Relaxed structures: Zn0.6875Mg0.3125S0.1875Se0.8125/ZnSe0.4375Te0.5625 on InP(001)

Each layer is strained to the substrate's lattice, and an alloy is one quasirandom cell.

Bulk Zn0.6875Mg0.3125S0.1875Se0.8125, strained in its (001) plane (5 Mg, 3 S, 13 Se and 11 Zn atoms), relaxed in r2SCAN+rVV10:
32
Lattice="8.3226 0 0 0 8.3226 0 0 0 10.823" pbc="T T T"
Zn 4.08 0.043 0.735
Zn 4.127 4.107 0.679
Mg 0.019 4.162 0.706
Zn 0.084 0 0.768
Se 6.234 0.002 2.017
S 2.091 0.009 2.051
Se 2.149 4.15 2.09
Se 6.161 4.155 2.058
Zn 2.102 2.013 3.335
Zn 2.106 6.307 3.317
Zn 6.214 2.062 3.39
Zn 6.212 6.256 3.37
Se 0.014 6.212 4.644
Se 0.021 2.115 4.668
Se 4.131 2.051 4.735
Se 4.14 6.269 4.704
Zn 0.025 4.173 6.023
Zn 4.136 4.179 6.025
Mg 0.069 8.318 6.116
Zn 4.09 8.3 6.09
Se 6.164 0.017 7.392
Se 6.236 4.148 7.353
Se 2.088 4.221 7.409
S 2.161 8.274 7.433
Zn 2.119 6.312 8.744
Mg 2.189 2.019 8.786
Mg 6.225 6.248 8.816
Mg 6.145 2.077 8.88
Se 0.034 2.002 10.172
Se 0.091 6.324 10.153
Se 4.083 6.252 10.226
S 4.132 2.063 10.282

A superlattice of the two layers (6 Mg, 4 S, 29 Se, 15 Te and 42 Zn atoms), relaxed in r2SCAN:
96
Lattice="8.3226 0 0 0 8.3226 0 0 0 33.9618" pbc="T T T"
Zn 0.075 0.057 0.722
Mg -0.001 4.039 0.673
Zn 4.141 4.157 0.694
Zn 4.096 0.02 0.801
Se 6.263 0.029 2.049
S 2.066 0.027 2.054
Se 6.176 4.148 2.076
Se 2.128 4.158 2.071
Zn 2.103 2.033 3.343
Zn 2.076 6.315 3.311
Zn 6.217 2.074 3.43
Zn 6.235 6.264 3.371
Se 0.03 2.122 4.691
Se 4.124 2.058 4.743
Se 0.015 6.219 4.67
Se 4.135 6.275 4.679
Zn 0.028 4.178 6.036
Zn 4.136 4.19 6.015
Mg 0.075 0.001 6.125
Zn 4.084 8.299 6.083
Se 6.231 4.153 7.349
Se 6.163 0.023 7.38
Se 2.095 4.22 7.408
S 2.162 8.281 7.436
Zn 2.119 6.312 8.732
Mg 2.182 2.025 8.784
Mg 6.212 6.256 8.792
Mg 6.15 2.079 8.863
Se 0.082 6.319 10.118
Se 0.031 2.018 10.158
Se 4.083 6.247 10.206
S 4.136 2.075 10.257
Zn 4.082 0.046 11.516
Zn 4.131 4.109 11.495
Mg 0.03 4.176 11.51
Zn 0.087 8.319 11.544
S 2.096 0.007 12.824
Se 6.234 8.319 12.782
Se 2.147 4.158 12.909
Se 6.177 4.166 12.867
Zn 2.097 1.995 14.118
Zn 2.119 6.33 14.122
Zn 6.228 2.045 14.153
Zn 6.205 6.281 14.169
Se 0.018 6.285 15.44
Se 0.014 2.043 15.452
Se 4.147 2.032 15.49
Se 4.144 6.288 15.529
Zn 0.008 4.172 16.73
Zn 4.155 4.138 16.786
Zn 4.088 0.019 16.923
Zn 0.068 8.32 16.858
Se 2.054 0.018 18.318
Te 2.059 4.144 18.309
Te 6.262 4.137 18.33
Te 6.262 0.009 18.38
Zn 2.062 6.332 19.732
Zn 1.997 1.991 19.807
Zn 6.23 6.218 19.893
Zn 6.335 2.083 19.962
Se 0.058 2.06 21.338
Te 4.11 2.063 21.361
Te 0.044 6.239 21.371
Te 4.092 6.244 21.376
Zn 0.093 0.096 22.824
Zn 0.094 4.04 22.812
Zn 4.056 0 22.946
Zn 4.031 4.142 22.93
Se 2.037 0.026 24.339
Te 6.275 0.028 24.328
Se 2.027 4.116 24.339
Te 6.264 4.122 24.327
Zn 1.991 6.23 25.648
Zn 2.057 2.074 25.752
Zn 6.365 6.246 25.834
Zn 6.242 2.063 25.933
Se 0.047 2.073 27.199
Se 4.099 2.059 27.178
Te 4.121 6.237 27.188
Se 0.071 6.259 27.197
Zn 0.029 4.168 28.525
Zn 0.103 0.012 28.583
Zn 4.139 4.038 28.618
Zn 4.047 0.094 28.656
Se 2.056 0.048 30.098
Te 6.259 0.037 30.059
Te 6.276 4.124 30.12
Te 2.054 4.138 30.152
Zn 2.096 6.371 31.526
Zn 1.996 1.981 31.641
Zn 6.23 6.274 31.601
Zn 6.374 2.044 31.718
Se 0.044 1.98 33.141
Te 4.158 2.05 33.136
Te 0.026 6.31 33.105
Te 4.141 6.286 33.15
